Relaxed crystal structures

Cu6Si (R-3m), relaxed in r2SCAN:
{"group": "R-3m", "cell": {"a": 4.034, "c": 17.26}, "sites": [["Cu", "6c", 0, 0, 0.1405], ["Cu", "6c", 0, 0, 0.2868], ["Cu", "6c", 0, 0, 0.4297], ["Si", "3a", 0, 0, 0]]}

BaCu4Si (P-6m2), relaxed in r2SCAN:
{"group": "P-6m2", "cell": {"a": 5.676, "c": 3.654}, "sites": [["Ba", "1a", 0, 0, 0], ["Si", "1c", "1/3", "2/3", 0], ["Cu", "1e", "2/3", "1/3", 0], ["Cu", "3k", 0.4964, 0.5036, 0.5]]}

BaCu2Si (P63/mmc), relaxed in r2SCAN:
{"group": "P6_3/mmc", "cell": {"a": 4.166, "c": 11.296}, "sites": [["Ba", "2c", "1/3", "2/3", 0.25], ["Si", "2a", 0, 0, 0], ["Cu", "4f", "1/3", "2/3", 0.5277]]}

BaCu5Si3 (Cmcm), relaxed in r2SCAN:
{"group": "Cmcm", "cell": {"a": 3.909, "b": 12.183, "c": 12.106}, "sites": [["Ba", "4c", 0, 0.8273, 0.25], ["Cu", "4a", 0, 0, 0], ["Cu", "8f", 0, 0.5463, 0.1498], ["Cu", "8f", 0, 0.1911, 0.0633], ["Si", "4c", 0, 0.1075, 0.25], ["Si", "8f", 0, 0.3839, 0.0323]]}

KCu5Si3 (Cmcm), relaxed in r2SCAN:
{"group": "Cmcm", "cell": {"a": 3.839, "b": 12.089, "c": 12.085}, "sites": [["K", "4c", 0, 0.8332, 0.25], ["Cu", "4a", 0, 0, 0], ["Cu", "8f", 0, 0.551, 0.1493], ["Cu", "8f", 0, 0.1927, 0.0628], ["Si", "4c", 0, 0.1136, 0.25], ["Si", "8f", 0, 0.3853, 0.0362]]}

KCu5Si3 (Cmcm), relaxed in PBEsol:
{"group": "Cmcm", "cell": {"a": 3.813, "b": 12.068, "c": 11.985}, "sites": [["K", "4c", 0, 0.8323, 0.25], ["Cu", "4a", 0, 0, 0], ["Cu", "8f", 0, 0.5502, 0.1486], ["Cu", "8f", 0, 0.1923, 0.063], ["Si", "4c", 0, 0.113, 0.25], ["Si", "8f", 0, 0.3839, 0.0378]]}

BaCu6Si2 (Cmcm), relaxed in r2SCAN:
{"group": "Cmcm", "cell": {"a": 3.953, "b": 11.965, "c": 12.272}, "sites": [["Ba", "4c", 0, 0.8299, 0.25], ["Cu", "4a", 0, 0, 0], ["Cu", "8f", 0, 0.5529, 0.1476], ["Cu", "8f", 0, 0.1936, 0.0524], ["Cu", "4c", 0, 0.108, 0.25], ["Si", "8f", 0, 0.3879, 0.035]]}

BaCu2Si (Pmmn), relaxed in r2SCAN:
{"group": "Pmmn", "origin": 2, "cell": {"a": 4.203, "b": 6.619, "c": 6.073}, "sites": [["Ba", "2a", 0.25, 0.25, 0.5989], ["Si", "2b", 0.25, 0.75, 0.8584], ["Cu", "4e", 0.25, 0.0624, 0.0737]]}

SrCu2Si (Pmmn), relaxed in r2SCAN:
{"group": "Pmmn", "origin": 2, "cell": {"a": 4.151, "b": 6.528, "c": 5.741}, "sites": [["Sr", "2a", 0.25, 0.25, 0.6072], ["Si", "2b", 0.25, 0.75, 0.8456], ["Cu", "4e", 0.25, 0.0593, 0.0874]]}

Ba2Cu5Si2 (C2/m), relaxed in r2SCAN:
{"group": "C2/m", "cell": {"a": 15.141, "b": 4.188, "c": 6.096, "beta": 90.82}, "sites": [["Ba", "4i", 0.632, 0, 0.3798], ["Si", "4i", 0.1456, 0, 0.8462], ["Cu", "2a", 0, 0, 0], ["Cu", "4i", 0.5677, 0, 0.8884], ["Cu", "4i", 0.7282, 0, 0.9099]]}

BaCu3Si (Pmma), relaxed in r2SCAN:
{"group": "Pmma", "cell": {"a": 8.758, "b": 4.163, "c": 6.041}, "sites": [["Ba", "2f", 0.25, 0.5, 0.3621], ["Si", "2e", 0.25, 0, 0.8446], ["Cu", "2a", 0, 0, 0], ["Cu", "4j", 0.1121, 0.5, 0.8771]]}

Ba2Cu5Si2 (Cmcm), relaxed in r2SCAN:
{"group": "Cmcm", "cell": {"a": 4.173, "b": 16.63, "c": 11.242}, "sites": [["Ba", "4c", 0, 0.7054, 0.25], ["Ba", "4c", 0, 0.4453, 0.25], ["Cu", "4a", 0, 0, 0], ["Cu", "8f", 0, 0.5744, 0.019], ["Cu", "8f", 0, 0.7167, 0.9651], ["Si", "8f", 0, 0.1427, -0.0094]]}

Ba2Cu5Si2 (C2/m), relaxed in r2SCAN:
{"group": "C2/m", "cell": {"a": 15.393, "b": 4.106, "c": 6.313, "beta": 90.91}, "sites": [["Ba", "4i", 0.6329, 0, 0.3801], ["Cu", "4i", 0.1435, 0, 0.8593], ["Cu", "2a", 0, 0, 0], ["Si", "4i", 0.5599, 0, 0.8649], ["Cu", "4i", 0.7199, 0, 0.9234]]}
